Relaxed surfaces of Ca2Rh3Ge5 (Ibam)

Miller indices refer to the conventional cell with roughly a = 10.1 Å, b = 12.5 Å, c = 5.8 Å. A slab's termination, or an adsorbate's site, needn't be the most stable one. Unless it was free, the lattice is the bulk crystal's, which may come from another functional.

A (101) slab (8 Ca, 20 Ge and 12 Rh atoms), relaxed in RPBE:
40
Lattice="8.6121 0 0 -0.6218 8.5896 0 0 0 24.2293" pbc="T T F"
Rh 5.755 3.566 7.809
Ge 1.864 0.147 7.876
Ge 6.246 1.174 8.025
Ge 0.838 6.194 8.201
Ca 4.027 6.901 8.246
Ge 3.451 3.769 8.297
Ca 0.299 2.872 8.362
Rh 7.514 8.138 8.437
Ge 6.853 5.651 8.477
Rh 3.81 1.342 8.741
Rh 2.206 4.979 10.135
Ge 7.669 0.806 10.494
Ge 2.598 2.546 10.721
Ca 5.694 3.491 10.716
Ge 5.017 0.338 10.751
Ge -0.194 5.159 10.775
Rh 6.506 6.868 10.813
Ca 1.239 8.061 10.97
Ge 4.109 6.158 11.233
Rh 0.192 2.786 11.501
Rh 3.769 1.472 12.729
Ge 7.843 6.69 12.996
Ca 2.1 4.787 13.26
Rh 5.446 5.98 13.417
Ca 6.88 0.767 13.513
Ge 1.363 1.712 13.508
Ge 7.557 3.921 13.478
Ge 3.534 7.689 13.454
Ge 4.904 3.453 13.735
Rh 1.134 7.869 14.095
Rh 0.151 2.916 15.489
Rh 4.438 4.71 15.792
Ge 5.099 7.197 15.752
Ge 0.51 0.49 15.933
Ca 3.663 1.387 15.867
Ca 7.925 5.947 15.983
Ge 2.501 6.654 16.028
Ge 6.327 3.084 16.204
Rh 6.818 0.692 16.421
Ge 2.097 4.111 16.353

A (101) slab with H added as an adsorbate (8 Ca, 20 Ge, 1 H and 12 Rh atoms), relaxed in RPBE with the first 20 atoms held:
41
Lattice="8.6121 0 0 -0.6218 8.5896 0 0 0 24.2293" pbc="T T F"
Ge 1.864 0.147 6.626
Rh 5.755 3.566 6.559
Ge 6.246 1.174 6.775
Ge 3.451 3.769 7.047
Ge 0.838 6.194 6.951
Ca 4.027 6.901 6.996
Ca 0.299 2.872 7.112
Ge 6.853 5.651 7.227
Rh 7.514 8.138 7.187
Rh 3.81 1.342 7.491
Rh 2.206 4.979 8.885
Ge 7.669 0.806 9.244
Ge 5.017 0.338 9.501
Ge 2.598 2.546 9.471
Ca 5.694 3.491 9.466
Ge -0.194 5.159 9.525
Rh 6.506 6.868 9.563
Ca 1.239 8.061 9.72
Ge 4.109 6.158 9.983
Rh 0.192 2.786 10.251
Rh 3.747 1.474 11.494
Ge 7.83 6.696 11.751
Ca 2.089 4.771 11.985
Ca 6.848 0.785 12.236
Ge 7.553 3.923 12.233
Rh 5.44 5.975 12.155
Ge 3.523 7.692 12.194
Ge 1.338 1.697 12.266
Ge 4.894 3.454 12.495
Rh 1.124 7.857 12.851
Rh 0.084 2.89 14.277
Rh 4.404 4.707 14.544
Ge 5.103 7.195 14.464
Ge 0.43 0.488 14.639
Ca 3.653 1.371 14.69
Ca 7.941 5.966 14.733
Ge 2.507 6.628 14.711
Ge 6.31 3.179 15.041
Ge 2.055 4.105 15.073
Rh 6.676 0.789 15.221
H 5.357 0.701 16.209

A (101) slab with H added as an adsorbate (8 Ca, 20 Ge, 1 H and 12 Rh atoms), relaxed in RPBE with the first 20 atoms held:
41
Lattice="8.6121 0 0 -0.6218 8.5896 0 0 0 24.2293" pbc="T T F"
Ge 1.864 0.147 6.626
Rh 5.755 3.566 6.559
Ge 6.246 1.174 6.775
Ge 3.451 3.769 7.047
Ge 0.838 6.194 6.951
Ca 4.027 6.901 6.996
Ca 0.299 2.872 7.112
Ge 6.853 5.651 7.227
Rh 7.514 8.138 7.187
Rh 3.81 1.342 7.491
Rh 2.206 4.979 8.885
Ge 7.669 0.806 9.244
Ge 5.017 0.338 9.501
Ge 2.598 2.546 9.471
Ca 5.694 3.491 9.466
Ge -0.194 5.159 9.525
Rh 6.506 6.868 9.563
Ca 1.239 8.061 9.72
Ge 4.109 6.158 9.983
Rh 0.192 2.786 10.251
Rh 3.754 1.434 11.479
Ge 7.8 6.682 11.754
Ca 2.09 4.786 12.017
Ge 7.536 3.898 12.234
Rh 5.416 5.947 12.171
Ge 3.516 7.662 12.244
Ca 6.855 0.768 12.267
Ge 1.356 1.704 12.253
Ge 4.872 3.442 12.48
Rh 1.104 7.865 12.818
Rh 0.191 2.922 14.242
Ge 5.075 7.184 14.544
Ca 3.636 1.416 14.622
Rh 4.473 4.738 14.638
Ge 0.502 0.474 14.677
Ca 7.907 5.945 14.759
Ge 2.43 6.766 14.848
Ge 6.342 3.055 14.873
Ge 2.079 4.207 15.091
Rh 6.815 0.68 15.177
H 4.533 4.687 16.239

A (101) slab with S added as an adsorbate (8 Ca, 20 Ge, 12 Rh and 1 S atoms), relaxed in RPBE with the first 20 atoms held:
41
Lattice="8.6121 0 0 -0.6218 8.5896 0 0 0 24.2293" pbc="T T F"
Ge 1.864 0.147 6.626
Rh 5.755 3.566 6.559
Ge 6.246 1.174 6.775
Ge 3.451 3.769 7.047
Ge 0.838 6.194 6.951
Ca 4.027 6.901 6.996
Ca 0.299 2.872 7.112
Ge 6.853 5.651 7.227
Rh 7.514 8.138 7.187
Rh 3.81 1.342 7.491
Rh 2.206 4.979 8.885
Ge 7.669 0.806 9.244
Ge 5.017 0.338 9.501
Ge 2.598 2.546 9.471
Ca 5.694 3.491 9.466
Ge -0.194 5.159 9.525
Rh 6.506 6.868 9.563
Ca 1.239 8.061 9.72
Ge 4.109 6.158 9.983
Rh 0.192 2.786 10.251
Rh 3.76 1.473 11.494
Ge 7.846 6.676 11.744
Ca 2.106 4.755 12.051
Ca 6.866 0.766 12.235
Ge 1.371 1.668 12.234
Ge 7.528 3.936 12.19
Rh 5.449 5.934 12.158
Ge 3.525 7.673 12.178
Ge 4.893 3.452 12.506
Rh 1.149 7.822 12.87
Rh 0.139 2.853 14.149
Ge 5.093 7.19 14.408
Rh 4.455 4.718 14.611
Ge 0.51 0.456 14.66
Ca 3.629 1.366 14.719
Ca 7.856 5.944 14.734
Ge 2.491 6.648 14.786
Ge 6.367 3.029 14.863
Rh 6.819 0.634 15.135
Ge 1.836 4.201 15.245
S 3.561 3.519 16.519

A (101) slab with S added as an adsorbate (8 Ca, 20 Ge, 12 Rh and 1 S atoms), relaxed in RPBE with the first 20 atoms held:
41
Lattice="8.6121 0 0 -0.6218 8.5896 0 0 0 24.2293" pbc="T T F"
Ge 1.864 0.147 6.626
Rh 5.755 3.566 6.559
Ge 6.246 1.174 6.775
Ge 3.451 3.769 7.047
Ge 0.838 6.194 6.951
Ca 4.027 6.901 6.996
Ca 0.299 2.872 7.112
Ge 6.853 5.651 7.227
Rh 7.514 8.138 7.187
Rh 3.81 1.342 7.491
Rh 2.206 4.979 8.885
Ge 7.669 0.806 9.244
Ge 5.017 0.338 9.501
Ge 2.598 2.546 9.471
Ca 5.694 3.491 9.466
Ge -0.194 5.159 9.525
Rh 6.506 6.868 9.563
Ca 1.239 8.061 9.72
Ge 4.109 6.158 9.983
Rh 0.192 2.786 10.251
Rh 3.777 1.519 11.488
Ge 7.87 6.688 11.775
Ca 2.071 4.779 12.032
Ge 3.562 7.74 12.074
Ca 6.903 0.785 12.249
Ge 1.372 1.689 12.242
Ge 7.564 3.965 12.234
Rh 5.454 6.014 12.18
Ge 4.897 3.502 12.482
Rh 1.194 7.856 12.891
Rh 0.114 2.874 14.208
Ge 5.151 7.218 14.461
Ca 3.714 1.364 14.603
Rh 4.383 4.671 14.557
Ge 2.588 6.58 14.601
Ge 0.55 0.469 14.704
Ge 6.341 3.081 14.949
Ca 7.909 5.921 14.878
Rh 6.851 0.688 15.153
Ge 2.077 3.975 15.202
S 1.488 5.848 16.603
